Relaxed structures from a DFT study of S substituting for Al at the Σ5 (310)[001] symmetric tilt grain boundary in θ-CuAl2

They can include metastable forms and reference structures, such as a clean host or a free molecule. Learned potentials proposed many of the starting structures, and made any amorphous part.

A slab (Al111Cu56S), relaxed in r2SCAN with the first 28 atoms held:
168
Lattice="9.5995 0 0 -2.3999 9.4891 0 0 0 38.23" pbc="T T F"
Cu -1.171 4.779 16.171
Cu 1.175 4.779 16.171
Cu 3.628 4.779 16.171
Cu 5.974 4.779 16.171
Al 2.402 2.585 16.505
Al 7.201 2.585 16.505
Al 0.002 8.845 16.641
Al 4.801 8.845 16.641
Al 0.002 6.408 18.136
Al 4.801 6.408 18.136
Cu 1.198 1.093 18.152
Cu 3.605 1.093 18.152
Cu 5.998 1.093 18.152
Cu 8.405 1.093 18.152
Al 0.002 3.423 18.158
Al 4.801 3.423 18.158
Al 2.402 5.254 18.166
Al 7.201 5.254 18.166
Al 2.402 8.339 18.163
Al 7.201 8.339 18.163
Al 0.002 8.835 19.67
Al 4.801 8.835 19.67
Al 2.402 2.576 19.808
Al 7.201 2.576 19.808
Cu -1.171 4.767 20.154
Cu 1.176 4.767 20.154
Cu 3.628 4.767 20.154
Cu 5.975 4.767 20.154
Al 2.415 0.141 6.517
Al 7.215 0.142 6.518
Al 0.015 6.916 6.591
Al 4.815 6.917 6.592
Cu -1.175 4.748 6.792
Cu 1.205 4.748 6.79
Cu 3.625 4.749 6.793
Cu 6.005 4.749 6.791
Al 2.417 8.762 7.14
Al 7.217 8.763 7.139
Al 0.014 2.616 7.183
Al 4.814 2.617 7.183
Al 2.412 3.214 8.348
Al 7.212 3.214 8.348
Al 2.416 6.342 8.288
Al 7.216 6.342 8.287
Cu 1.217 0.979 8.629
Cu 3.607 0.978 8.628
Cu 6.017 0.979 8.628
Cu 8.407 0.978 8.628
Al 0.019 5.065 9.022
Al 4.819 5.064 9.023
Al 0.014 8.247 8.976
Al 4.814 8.248 8.977
Al 0.007 2.604 10.167
Al 4.807 2.603 10.168
Al 2.413 8.93 10.275
Al 7.213 8.93 10.275
Cu -1.188 6.697 10.546
Cu 1.219 6.698 10.548
Cu 3.612 6.697 10.547
Cu 6.019 6.698 10.548
Al 7.213 4.45 10.759
Al 2.414 4.451 10.758
Al 2.408 1.225 10.881
Al 7.208 1.225 10.88
Al 0.009 5.127 12.143
Al 4.808 5.126 12.142
Al 0.01 8.322 12.116
Al 4.81 8.324 12.115
Cu 1.207 2.885 12.4
Cu 3.604 2.885 12.404
Cu 6.007 2.885 12.4
Cu 8.404 2.885 12.403
Al 0.005 0.637 12.688
Al 4.805 0.637 12.688
Al 2.413 6.975 12.778
Al 7.213 6.975 12.778
Al 2.4 4.54 13.943
Al 7.2 4.54 13.942
Al 2.403 1.349 14.064
Al 7.204 1.35 14.065
Cu -1.193 8.601 14.369
Cu 1.202 8.6 14.369
Cu 3.607 8.602 14.369
Cu 6.001 8.599 14.368
Al 0.002 6.338 14.54
Al 4.802 6.338 14.539
Al 0.003 3.155 14.628
Al 4.805 3.155 14.627
Al 0 0.769 15.908
Al 4.799 0.77 15.909
Al 2.402 6.984 15.892
Al 7.201 6.984 15.893
Al 0.002 0.751 20.404
Al 4.801 0.753 20.408
Al 2.401 6.973 20.432
Al 7.201 6.972 20.435
Al 0.004 3.141 21.681
Al 4.804 3.141 21.683
Al 0.002 6.323 21.79
Al 4.802 6.323 21.785
Cu -1.195 8.586 21.953
Cu 1.199 8.582 21.955
Cu 3.605 8.585 21.955
Cu 5.999 8.584 21.956
Al 2.4 1.33 22.242
Al 7.197 1.33 22.247
Al 2.401 4.53 22.384
Al 7.198 4.529 22.383
Al 0.005 0.617 23.633
Al 4.799 0.616 23.635
Al 2.408 6.954 23.555
Al 7.209 6.957 23.554
Cu 1.201 2.858 23.897
Cu 3.598 2.859 23.895
Cu 6.003 2.858 23.907
Cu 8.4 2.859 23.897
Al 0.007 5.108 24.174
Al 4.802 5.107 24.177
Al 0.005 8.301 24.214
Al 4.803 8.307 24.207
Al 2.402 1.22 25.446
Al 7.199 1.223 25.451
Al 2.404 4.435 25.524
Al 7.206 4.442 25.523
Cu -1.188 6.681 25.792
Cu 1.212 6.676 25.805
Cu 3.614 6.689 25.79
Cu 6.007 6.692 25.791
Al 0.003 2.605 26.139
Al 4.796 2.601 26.136
Al 2.401 8.92 26.071
Al 7.209 8.924 26.066
Al 0.024 5.029 27.346
Al 4.82 5.026 27.318
Al 0.008 8.22 27.46
Al 4.808 8.231 27.454
Cu 1.216 0.987 27.702
Cu 3.596 0.982 27.688
Cu 5.999 0.99 27.708
Cu 8.389 0.978 27.672
Al 2.411 3.23 27.923
Al 7.202 3.226 27.913
Al 2.41 6.358 28.027
Al 7.232 6.363 28.013
Al -0.011 2.512 29.244
Al 2.4 8.822 29.177
Al 7.2 8.827 29.168
Al 4.792 2.535 29.331
Cu 3.634 4.763 29.533
Cu 6.012 4.756 29.54
Cu -1.16 4.744 29.593
Cu 1.244 4.695 29.662
Al 0.024 6.964 29.844
Al 4.802 6.974 29.864
Al 7.165 0.636 29.965
Al 2.428 0.766 29.987
Al 7.158 3.104 30.998
Al 2.43 6.409 30.996
Al 7.207 6.414 30.971
Al 2.705 3.215 31.296
Cu -1.2 8.543 31.369
Cu 1.205 8.509 31.38
Cu 3.576 8.547 31.431
Cu 6.003 8.512 31.401
Al -0.057 1.162 31.627
Al 0.043 3.792 31.699
Al 4.742 1.194 31.784
S 3.994 2.832 33.093

A slab (Al111Cu56S), relaxed in r2SCAN with the first 28 atoms held:
168
Lattice="9.5995 0 0 -2.3999 9.4891 0 0 0 38.23" pbc="T T F"
Cu -1.171 4.779 16.171
Cu 1.175 4.779 16.171
Cu 3.628 4.779 16.171
Cu 5.974 4.779 16.171
Al 2.402 2.585 16.505
Al 7.201 2.585 16.505
Al 0.002 8.845 16.641
Al 4.801 8.845 16.641
Al 0.002 6.408 18.136
Al 4.801 6.408 18.136
Cu 1.198 1.093 18.152
Cu 3.605 1.093 18.152
Cu 5.998 1.093 18.152
Cu 8.405 1.093 18.152
Al 0.002 3.423 18.158
Al 4.801 3.423 18.158
Al 2.402 5.254 18.166
Al 7.201 5.254 18.166
Al 2.402 8.339 18.163
Al 7.201 8.339 18.163
Al 0.002 8.835 19.67
Al 4.801 8.835 19.67
Al 2.402 2.576 19.808
Al 7.201 2.576 19.808
Cu -1.171 4.767 20.154
Cu 1.176 4.767 20.154
Cu 3.628 4.767 20.154
Cu 5.975 4.767 20.154
S 1.19 1.668 4.96
Al 2.307 0.379 6.383
Al 7.195 0.048 6.523
Al 4.942 6.893 6.604
Al -0.016 7.033 6.564
Al 0.155 2.493 6.795
Cu -1.102 4.747 6.787
Cu 6.053 4.724 6.806
Cu 1.236 4.846 6.815
Cu 3.645 4.803 6.854
Al 2.283 8.855 7.024
Al 7.233 8.668 7.234
Al 4.807 2.673 7.254
Al 7.333 3.162 8.237
Al 7.26 6.272 8.339
Al 2.411 6.474 8.28
Al 2.351 3.239 8.367
Cu 8.429 0.974 8.538
Cu 1.204 0.986 8.632
Cu 3.584 0.999 8.591
Cu 6.018 0.966 8.603
Al 0.065 5.083 9.036
Al 4.817 8.232 8.984
Al 0.018 8.254 8.992
Al 4.826 5.062 9.052
Al 0.006 2.608 10.147
Al 4.806 2.582 10.165
Al 2.409 8.936 10.248
Al 7.214 8.932 10.274
Cu 3.615 6.704 10.548
Cu -1.178 6.691 10.587
Cu 1.227 6.702 10.58
Cu 6.032 6.685 10.568
Al 7.237 4.423 10.715
Al 7.223 1.228 10.837
Al 2.405 4.452 10.771
Al 2.399 1.23 10.866
Al 4.814 5.121 12.147
Al 0.015 8.333 12.118
Al 4.814 8.335 12.106
Al 0.016 5.115 12.156
Cu 1.207 2.878 12.415
Cu 3.605 2.88 12.397
Cu 6.013 2.876 12.382
Cu 8.405 2.877 12.395
Al 0.008 0.638 12.685
Al 4.806 0.631 12.676
Al 2.421 6.975 12.787
Al 7.214 6.975 12.792
Al 2.403 4.535 13.944
Al 7.2 4.528 13.941
Al 2.409 1.349 14.065
Al 7.204 1.352 14.063
Cu -1.191 8.603 14.373
Cu 1.204 8.602 14.368
Cu 3.608 8.606 14.372
Cu 6.002 8.602 14.362
Al 0.004 6.34 14.547
Al 4.802 6.34 14.541
Al 0.002 3.158 14.627
Al 4.802 3.153 14.622
Al 0.001 0.771 15.91
Al 4.797 0.772 15.908
Al 2.405 6.985 15.891
Al 7.2 6.983 15.892
Al 0.002 0.747 20.408
Al 4.8 0.75 20.408
Al 2.402 6.971 20.435
Al 7.202 6.971 20.437
Al 0.005 3.14 21.679
Al 4.805 3.14 21.677
Al 0.003 6.32 21.792
Al 4.802 6.32 21.791
Cu -1.191 8.58 21.955
Cu 1.2 8.58 21.957
Cu 3.608 8.582 21.954
Cu 6 8.58 21.961
Al 2.403 1.327 22.236
Al 7.203 1.326 22.241
Al 2.402 4.529 22.382
Al 7.201 4.53 22.383
Al 0.006 0.617 23.626
Al 4.806 0.612 23.631
Al 2.412 6.952 23.559
Al 7.212 6.953 23.565
Cu 1.207 2.856 23.892
Cu 3.604 2.855 23.889
Cu 6.006 2.856 23.896
Cu 8.402 2.859 23.893
Al 0.005 5.108 24.18
Al 4.805 5.107 24.179
Al 0.008 8.303 24.217
Al 4.805 8.3 24.217
Al 2.406 1.224 25.445
Al 7.21 1.219 25.443
Al 2.407 4.432 25.512
Al 7.207 4.432 25.527
Cu -1.187 6.684 25.814
Cu 1.21 6.678 25.807
Cu 3.611 6.675 25.805
Cu 6.009 6.68 25.805
Al 0.004 2.593 26.128
Al 4.806 2.603 26.132
Al 2.406 8.915 26.06
Al 7.206 8.922 26.06
Al 0.005 5.013 27.328
Al 4.815 5.025 27.339
Al 0.021 8.228 27.463
Al 4.8 8.216 27.464
Cu 1.213 0.975 27.693
Cu 3.602 0.979 27.684
Cu 6.016 0.975 27.68
Cu 8.396 0.975 27.686
Al 2.404 3.223 27.906
Al 7.205 3.223 27.922
Al 7.199 6.345 28.039
Al 2.419 6.357 28.044
Al 0.004 2.53 29.241
Al 4.804 2.505 29.25
Al 2.417 8.809 29.181
Al 7.196 8.812 29.166
Cu 1.214 4.736 29.541
Cu -1.183 4.745 29.59
Cu 3.598 4.712 29.556
Cu 5.992 4.724 29.596
Al 2.425 0.666 29.947
Al 4.766 6.933 29.872
Al 0.043 6.962 29.87
Al 7.189 0.676 29.983
Al 7.215 6.42 30.971
Al 7.215 3.167 31.192
Al 2.395 6.215 31.182
Cu 3.582 8.444 31.403
Cu 1.223 8.497 31.407
Cu 6.001 8.505 31.383
Cu -1.202 8.565 31.388
Al -0.096 1.199 31.622
Al 4.884 1.153 31.629
Al 4.588 3.821 31.637
Al 0.235 3.864 31.633

A slab (Al111Cu56S), relaxed in r2SCAN with the first 28 atoms held:
168
Lattice="9.5995 0 0 -2.3999 9.4891 0 0 0 38.23" pbc="T T F"
Cu -1.171 4.779 16.171
Cu 1.175 4.779 16.171
Cu 3.628 4.779 16.171
Cu 5.974 4.779 16.171
Al 2.402 2.585 16.505
Al 7.201 2.585 16.505
Al 0.002 8.845 16.641
Al 4.801 8.845 16.641
Al 0.002 6.408 18.136
Al 4.801 6.408 18.136
Cu 1.198 1.093 18.152
Cu 3.605 1.093 18.152
Cu 5.998 1.093 18.152
Cu 8.405 1.093 18.152
Al 0.002 3.423 18.158
Al 4.801 3.423 18.158
Al 2.402 5.254 18.166
Al 7.201 5.254 18.166
Al 2.402 8.339 18.163
Al 7.201 8.339 18.163
Al 0.002 8.835 19.67
Al 4.801 8.835 19.67
Al 2.402 2.576 19.808
Al 7.201 2.576 19.808
Cu -1.171 4.767 20.154
Cu 1.176 4.767 20.154
Cu 3.628 4.767 20.154
Cu 5.975 4.767 20.154
Al 2.414 0.145 6.518
Al 7.214 0.143 6.52
Al 0.008 6.918 6.593
Al 4.812 6.918 6.593
Cu -1.178 4.75 6.793
Cu 3.623 4.75 6.795
Cu 6.003 4.75 6.792
Cu 1.203 4.751 6.791
Al 2.414 8.766 7.14
Al 7.216 8.764 7.14
Al 0.012 2.618 7.184
Al 4.811 2.617 7.185
Al 2.41 3.215 8.349
Al 7.21 3.215 8.35
Al 2.414 6.345 8.288
Al 7.213 6.344 8.288
Cu 1.216 0.98 8.629
Cu 3.606 0.98 8.63
Cu 6.016 0.98 8.629
Cu 8.406 0.98 8.63
Al 0.017 5.066 9.023
Al 4.817 5.065 9.024
Al 0.013 8.249 8.978
Al 4.812 8.249 8.979
Al 0.006 2.605 10.168
Al 4.806 2.603 10.168
Al 2.412 8.931 10.276
Al 7.212 8.931 10.278
Cu -1.189 6.698 10.548
Cu 1.218 6.699 10.547
Cu 3.611 6.697 10.548
Cu 6.018 6.699 10.548
Al 2.413 4.451 10.76
Al 7.212 4.452 10.761
Al 2.408 1.227 10.881
Al 7.206 1.226 10.882
Al 0.009 5.127 12.143
Al 4.808 5.128 12.144
Al 0.009 8.324 12.115
Al 4.809 8.323 12.115
Cu 1.206 2.886 12.401
Cu 3.603 2.886 12.404
Cu 6.006 2.886 12.401
Cu 8.403 2.886 12.404
Al 0.005 0.639 12.691
Al 4.805 0.638 12.689
Al 2.412 6.974 12.778
Al 7.212 6.975 12.779
Al 2.4 4.54 13.942
Al 7.199 4.54 13.943
Al 2.404 1.35 14.065
Al 7.202 1.351 14.066
Cu -1.193 8.602 14.37
Cu 1.202 8.6 14.368
Cu 3.606 8.602 14.369
Cu 6.001 8.601 14.369
Al 0.002 6.339 14.54
Al 4.803 6.339 14.54
Al 0.003 3.156 14.627
Al 4.803 3.156 14.628
Al 0 0.772 15.908
Al 4.799 0.771 15.908
Al 2.403 6.984 15.892
Al 7.202 6.984 15.893
Al 0.002 0.748 20.409
Al 4.8 0.754 20.406
Al 2.402 6.971 20.436
Al 7.201 6.973 20.437
Al 0 3.14 21.681
Al 4.807 3.141 21.679
Al 0.003 6.322 21.79
Al 4.801 6.321 21.785
Cu -1.191 8.581 21.96
Cu 1.199 8.586 21.955
Cu 3.607 8.587 21.953
Cu 5.999 8.581 21.961
Al 2.401 1.332 22.235
Al 7.204 1.333 22.251
Al 2.401 4.529 22.38
Al 7.199 4.537 22.386
Al 2.408 6.958 23.547
Al 0.003 0.624 23.626
Al 4.807 0.622 23.627
Al 7.21 6.954 23.577
Cu 1.202 2.862 23.89
Cu 3.604 2.859 23.885
Cu 6.007 2.866 23.902
Cu 8.398 2.87 23.905
Al -0.009 5.115 24.18
Al 4.812 5.112 24.178
Al 0.001 8.311 24.221
Al 4.805 8.306 24.214
Al 2.4 1.236 25.447
Al 7.207 1.218 25.439
Al 2.404 4.447 25.488
Al 7.204 4.43 25.571
Cu -1.192 6.689 25.839
Cu 1.201 6.689 25.784
Cu 3.608 6.689 25.777
Cu 6.005 6.684 25.825
Al 0 2.599 26.135
Al 4.802 2.612 26.127
Al 2.402 8.92 26.063
Al 7.199 8.932 26.054
Al -0.016 5.014 27.328
Al 4.819 5.029 27.333
Al 0.017 8.224 27.475
Al 4.791 8.221 27.462
Cu 1.207 0.969 27.697
Cu 3.593 0.986 27.676
Cu 6.017 0.994 27.676
Cu 8.383 0.979 27.693
Al 2.391 3.234 27.877
Al 7.201 3.237 28.002
Al 2.414 6.379 27.999
Al 7.192 6.315 28.079
Al 0.026 2.528 29.235
Al 4.767 2.511 29.239
Al 2.407 8.838 29.17
Al 7.191 8.815 29.175
Cu 3.594 4.744 29.477
Cu 1.198 4.77 29.475
Cu -1.18 4.729 29.722
Cu 5.968 4.711 29.722
Al 4.74 6.926 29.894
Al 0.049 6.952 29.916
Al 2.417 0.727 29.972
Al 7.178 0.773 30.024
Al 7.203 6.466 30.989
Al 2.393 6.214 31.218
Al 7.185 3.185 31.355
Cu 1.215 8.518 31.392
Cu 3.57 8.459 31.372
Cu 5.977 8.522 31.373
Cu -1.209 8.593 31.392
Al 0.47 3.738 31.619
Al 4.296 3.71 31.623
Al 4.91 1.147 31.654
Al -0.157 1.191 31.658
S 2.382 4.475 32.849
